Relaxed structures from a DFT study of cyclo[CCCHCHCH] adsorbed on Si-terminated CoSi2(111)

They can include metastable forms and reference structures, such as a clean host or a free molecule. Learned potentials proposed many of the starting structures, and made any amorphous part.

A slab (C5Co36H3Si72), relaxed in rev-vdW-DF2 with the first 54 atoms held:
116
Lattice="11.3475 0 0 -5.6737 9.8272 0 0 0 27.5" pbc="T T F"
Si 0 2.184 6
Si 3.783 2.184 6
Si 7.565 2.184 6
Si -1.891 5.46 6
Si 1.891 5.46 6
Si 5.674 5.46 6
Si -3.782 8.735 6
Si 0 8.735 6
Si 3.783 8.735 6
Co 1.891 1.092 6.772
Co 5.674 1.092 6.772
Co 9.456 1.092 6.772
Co 0 4.368 6.772
Co 3.783 4.368 6.772
Co 7.565 4.368 6.772
Co -1.891 7.643 6.772
Co 1.891 7.643 6.772
Co 5.674 7.643 6.772
Si 0 0 7.544
Si 3.783 0 7.544
Si 7.565 0 7.544
Si -1.891 3.276 7.544
Si 1.891 3.276 7.544
Si 5.674 3.276 7.544
Si -3.783 6.552 7.544
Si 0 6.552 7.544
Si 3.783 6.552 7.544
Si 1.891 1.092 9.088
Si 5.674 1.092 9.088
Si 9.456 1.092 9.088
Si 0 4.368 9.088
Si 3.783 4.368 9.088
Si 7.565 4.368 9.088
Si -1.891 7.643 9.088
Si 1.891 7.643 9.088
Si 5.674 7.643 9.088
Co 0 0 9.861
Co 3.783 0 9.861
Co 7.565 0 9.861
Co -1.891 3.276 9.861
Co 1.891 3.276 9.861
Co 5.674 3.276 9.861
Co -3.783 6.552 9.861
Co 0 6.552 9.861
Co 3.783 6.552 9.861
Si 0 2.184 10.633
Si 3.783 2.184 10.633
Si 7.565 2.184 10.633
Si -1.891 5.46 10.633
Si 1.891 5.46 10.633
Si 5.674 5.46 10.633
Si -3.782 8.735 10.633
Si 0 8.735 10.633
Si 3.783 8.735 10.633
Si -1.86 3.277 12.195
Si 1.915 3.26 12.19
Si 5.708 3.256 12.189
Si -3.748 6.543 12.187
Si 0.024 6.544 12.187
Si 3.812 6.536 12.191
Si -5.648 9.806 12.194
Si -1.865 9.805 12.195
Si 1.92 9.802 12.194
Co 0.023 2.165 12.935
Co 3.807 2.172 12.928
Co 7.598 2.162 12.931
Co 1.911 5.449 12.934
Co 5.705 5.444 12.936
Co -3.76 8.722 12.943
Co 0.024 8.722 12.943
Co 3.807 8.714 12.94
Co -1.863 5.468 12.971
Si 1.913 1.077 13.716
Si 5.695 1.08 13.708
Si 9.478 1.07 13.715
Si 0.018 4.356 13.697
Si 3.802 4.355 13.693
Si 7.592 4.354 13.69
Si 1.906 7.626 13.718
Si 5.697 7.625 13.714
Si -1.872 7.652 13.763
Si 0.018 2.167 15.25
Si 3.805 2.182 15.234
Si 7.599 2.167 15.245
Si 1.933 5.426 15.239
Si 5.671 5.424 15.241
Si -1.871 5.507 15.292
Si -3.764 8.715 15.252
Si 0.02 8.715 15.252
Si 3.803 8.686 15.261
Co 1.897 1.076 16.024
Co 5.716 1.081 16.012
Co 9.479 1.052 16.022
Co 3.799 4.344 16.001
Co 0.013 4.359 15.986
Co 7.591 4.355 15.976
Co 1.875 7.597 16.024
Co 5.726 7.594 16.019
Co -1.874 7.766 16.122
Si -1.876 3.251 16.649
Si 3.809 0.148 16.715
Si 1.891 3.262 16.682
Si 5.703 3.264 16.675
Si 3.796 6.539 16.694
Si 1.914 9.794 16.685
Si 5.683 9.793 16.692
Si 0.045 6.463 16.825
Si 7.545 6.454 16.818
C -1.153 7.239 18.037
C -2.622 7.212 18.053
C -3.034 8.112 19.092
C -0.755 8.165 19.065
H -4.071 8.336 19.339
H 0.277 8.429 19.291
C -1.897 8.645 19.723
H -1.903 9.349 20.553

A slab (C5Co36H3Si72), relaxed in rev-vdW-DF2 with the first 54 atoms held:
116
Lattice="11.3475 0 0 -5.6737 9.8272 0 0 0 27.5" pbc="T T F"
Si 0 2.184 6
Si 3.783 2.184 6
Si 7.565 2.184 6
Si -1.891 5.46 6
Si 1.891 5.46 6
Si 5.674 5.46 6
Si -3.782 8.735 6
Si 0 8.735 6
Si 3.783 8.735 6
Co 1.891 1.092 6.772
Co 5.674 1.092 6.772
Co 9.456 1.092 6.772
Co 0 4.368 6.772
Co 3.783 4.368 6.772
Co 7.565 4.368 6.772
Co -1.891 7.643 6.772
Co 1.891 7.643 6.772
Co 5.674 7.643 6.772
Si 0 0 7.544
Si 3.783 0 7.544
Si 7.565 0 7.544
Si -1.891 3.276 7.544
Si 1.891 3.276 7.544
Si 5.674 3.276 7.544
Si -3.783 6.552 7.544
Si 0 6.552 7.544
Si 3.783 6.552 7.544
Si 1.891 1.092 9.088
Si 5.674 1.092 9.088
Si 9.456 1.092 9.088
Si 0 4.368 9.088
Si 3.783 4.368 9.088
Si 7.565 4.368 9.088
Si -1.891 7.643 9.088
Si 1.891 7.643 9.088
Si 5.674 7.643 9.088
Co 0 0 9.861
Co 3.783 0 9.861
Co 7.565 0 9.861
Co -1.891 3.276 9.861
Co 1.891 3.276 9.861
Co 5.674 3.276 9.861
Co -3.783 6.552 9.861
Co 0 6.552 9.861
Co 3.783 6.552 9.861
Si 0 2.184 10.633
Si 3.783 2.184 10.633
Si 7.565 2.184 10.633
Si -1.891 5.46 10.633
Si 1.891 5.46 10.633
Si 5.674 5.46 10.633
Si -3.782 8.735 10.633
Si 0 8.735 10.633
Si 3.783 8.735 10.633
Si 1.924 3.238 12.195
Si -1.866 3.256 12.184
Si 5.681 3.264 12.192
Si -3.756 6.537 12.194
Si 0.036 6.532 12.188
Si 3.816 6.532 12.189
Si -5.649 9.81 12.188
Si -1.865 9.808 12.195
Si 1.917 9.816 12.185
Co 7.562 2.184 12.922
Co -1.862 5.446 12.95
Co 1.93 5.428 12.921
Co 5.695 5.451 12.944
Co -3.764 8.723 12.949
Co 0.027 8.721 12.949
Co 3.807 8.711 12.926
Co 0.027 2.164 12.951
Co 3.806 2.151 12.963
Si 1.902 1.077 13.737
Si 5.702 1.074 13.741
Si 9.456 1.08 13.672
Si 0.029 4.349 13.685
Si 3.81 4.344 13.718
Si 7.585 4.363 13.695
Si -1.873 7.639 13.706
Si 1.917 7.619 13.679
Si 5.687 7.64 13.719
Si 7.559 2.221 15.227
Si 1.939 5.413 15.228
Si 3.793 8.741 15.233
Si -0.025 2.146 15.274
Si 3.811 2.13 15.287
Si -1.857 5.484 15.26
Si 5.703 5.473 15.262
Si -3.747 8.715 15.258
Si 0.03 8.713 15.269
Co 9.344 1.101 15.94
Co 3.829 4.329 16.023
Co 0.043 4.356 15.971
Co 7.611 4.385 15.996
Co -1.866 7.648 16.016
Co 1.919 7.583 15.962
Co 5.679 7.689 16.033
Co 1.863 1.058 16.055
Co 5.755 1.058 16.075
Si 3.807 0.014 16.708
Si -1.816 3.344 16.741
Si 1.915 3.263 16.666
Si 5.714 3.273 16.695
Si 0.032 6.528 16.655
Si 3.808 6.52 16.654
Si 7.559 6.56 16.685
Si 11.284 0.028 16.85
Si 1.921 9.671 16.819
C 9.814 0.696 17.892
C 9.395 2.071 18.103
C 3.097 9.703 18.595
H 3.266 8.669 18.906
C 8.315 2.087 19.048
C 7.976 0.793 19.381
H 7.804 2.99 19.378
H 7.169 0.487 20.047

A slab (C5Co36H3Si72), relaxed in rev-vdW-DF2 with the first 54 atoms held:
116
Lattice="11.3475 0 0 -5.6737 9.8272 0 0 0 27.5" pbc="T T F"
Si 0 2.184 6
Si 3.783 2.184 6
Si 7.565 2.184 6
Si -1.891 5.46 6
Si 1.891 5.46 6
Si 5.674 5.46 6
Si -3.782 8.735 6
Si 0 8.735 6
Si 3.783 8.735 6
Co 1.891 1.092 6.772
Co 5.674 1.092 6.772
Co 9.456 1.092 6.772
Co 0 4.368 6.772
Co 3.783 4.368 6.772
Co 7.565 4.368 6.772
Co -1.891 7.643 6.772
Co 1.891 7.643 6.772
Co 5.674 7.643 6.772
Si 0 0 7.544
Si 3.783 0 7.544
Si 7.565 0 7.544
Si -1.891 3.276 7.544
Si 1.891 3.276 7.544
Si 5.674 3.276 7.544
Si -3.783 6.552 7.544
Si 0 6.552 7.544
Si 3.783 6.552 7.544
Si 1.891 1.092 9.088
Si 5.674 1.092 9.088
Si 9.456 1.092 9.088
Si 0 4.368 9.088
Si 3.783 4.368 9.088
Si 7.565 4.368 9.088
Si -1.891 7.643 9.088
Si 1.891 7.643 9.088
Si 5.674 7.643 9.088
Co 0 0 9.861
Co 3.783 0 9.861
Co 7.565 0 9.861
Co -1.891 3.276 9.861
Co 1.891 3.276 9.861
Co 5.674 3.276 9.861
Co -3.783 6.552 9.861
Co 0 6.552 9.861
Co 3.783 6.552 9.861
Si 0 2.184 10.633
Si 3.783 2.184 10.633
Si 7.565 2.184 10.633
Si -1.891 5.46 10.633
Si 1.891 5.46 10.633
Si 5.674 5.46 10.633
Si -3.782 8.735 10.633
Si 0 8.735 10.633
Si 3.783 8.735 10.633
Si 5.698 3.239 12.194
Si -1.862 3.254 12.184
Si 1.941 3.264 12.194
Si -3.759 6.534 12.19
Si 0.03 6.535 12.191
Si 3.807 6.53 12.188
Si -5.644 9.816 12.185
Si -1.861 9.808 12.194
Si 1.921 9.809 12.187
Co 0.053 2.183 12.922
Co -1.87 5.444 12.948
Co 5.688 5.43 12.921
Co 1.921 5.45 12.945
Co -3.761 8.723 12.947
Co 3.807 8.711 12.926
Co 3.81 2.153 12.964
Co 7.586 2.16 12.953
Co 0.03 8.722 12.951
Si 1.904 1.074 13.741
Si 5.703 1.076 13.741
Si 9.498 1.08 13.671
Si 3.796 4.346 13.719
Si 7.577 4.347 13.681
Si 0.02 4.362 13.696
Si -1.872 7.637 13.705
Si 1.919 7.639 13.722
Si 5.689 7.62 13.678
Si 0.05 2.215 15.232
Si 5.671 5.416 15.229
Si 3.816 8.74 15.232
Si 3.801 2.129 15.287
Si 7.629 2.147 15.275
Si -1.881 5.481 15.261
Si 1.908 5.473 15.263
Si -3.769 8.714 15.266
Si 0.006 8.714 15.26
Co 9.601 1.102 15.937
Co 3.78 4.327 16.025
Co -0.002 4.386 15.997
Co 7.561 4.354 15.964
Co -1.877 7.646 16.015
Co 5.685 7.586 15.96
Co 1.926 7.689 16.035
Co 1.86 1.058 16.073
Co 5.744 1.054 16.059
Si 3.791 0.011 16.709
Si -1.931 3.343 16.735
Si 1.88 3.272 16.687
Si 5.685 3.26 16.674
Si 3.789 6.521 16.654
Si 7.562 6.526 16.65
Si 0.034 6.56 16.685
Si 5.677 9.678 16.812
Si 7.664 0.027 16.857
C 9.134 0.703 17.894
C 9.553 2.078 18.103
C 4.506 9.711 18.594
H 4.339 8.675 18.902
C -0.712 2.094 19.047
C -0.373 0.801 19.38
H -0.2 2.999 19.37
H 0.432 0.493 20.047
